Relaxed point defects in Ba4AlSi3 (Pmm2)

Each is one defect in a periodic cell, named by the atoms that it adds and removes. Nearby atoms may have rearranged, and its site needn't be the most stable one. Unless it was free, the lattice is the bulk crystal's, which may come from another functional.

One interstitial Ga atom (Al8Ba32GaSi24, net moment 5.5 μB), relaxed in r2SCAN with the lattice free:
65
Lattice="-8.6452 -10.1953 -0.0024 8.6414 0 -12.3383 17.2829 -20.3906 -24.6766" pbc="T T T"
Si 17.352 -28.039 -34.786
Si 21.642 -22.936 -34.791
Ba 21.545 -17.844 -31.178
Ba 17.319 -22.953 -31.087
Si 15.138 -25.506 -30.098
Si 19.474 -20.445 -30.032
Al 12.985 -25.494 -28.642
Al 17.315 -20.416 -28.625
Ba 10.817 -28.039 -27.538
Ba 15.184 -23.001 -27.501
Ba 10.811 -22.879 -27.503
Ba 15.163 -17.844 -27.535
Ba 12.922 -25.447 -24.751
Ba 13.108 -20.441 -24.763
Ba 17.333 -15.245 -24.759
Ba 8.666 -20.171 -24.494
Ga 11.257 -17.844 -23.967
Si 10.821 -22.892 -23.803
Si 15.308 -17.844 -23.815
Si 15.187 -12.697 -23.802
Si 13.001 -12.752 -22.453
Si 8.678 -22.909 -22.415
Si 13.279 -17.844 -22.446
Si 9.831 -17.844 -22.072
Si 7.585 -17.844 -21.984
Ba 6.574 -25.475 -21.452
Ba 6.329 -20.593 -21.281
Ba 10.996 -20.609 -21.261
Ba 10.996 -15.079 -21.261
Ba 8.683 -17.844 -18.815
Ba 13.106 -7.649 -18.832
Ba 13.001 -12.758 -18.707
Ba 8.677 -12.735 -18.748
Si 10.856 -10.192 -17.772
Si 6.527 -20.45 -17.716
Si 6.527 -15.238 -17.716
Si 10.833 -15.243 -17.694
Al 4.372 -20.404 -16.327
Al 4.372 -15.285 -16.327
Al 8.673 -15.272 -16.286
Al 8.675 -10.17 -16.346
Ba 2.223 -17.844 -15.276
Ba 2.169 -12.809 -15.165
Ba 6.542 -12.687 -15.163
Ba 6.495 -7.649 -15.227
Ba 4.466 -15.247 -12.424
Ba 4.281 -10.241 -12.412
Ba 0.025 -15.517 -12.156
Si 2.179 -12.796 -11.465
Si 2.105 -7.649 -11.494
Si 6.546 -2.601 -11.464
Si 6.126 -7.649 -11.449
Si 0.036 -12.779 -10.076
Si 4.119 -7.649 -10.095
Ba -2.068 -10.213 -9.114
Ba 2.147 -10.23 -9.112
Ba 2.147 -5.068 -9.112
Ba -2.312 -15.095 -8.943
Ba 0.033 -7.649 -6.463
Ba 4.359 -2.539 -6.369
Si -2.144 -10.182 -5.422
Si 2.215 -5.105 -5.434
Al -4.298 -10.194 -3.966
Al 0.034 -5.127 -4.008
Ba 0.05 -0.052 -0.082
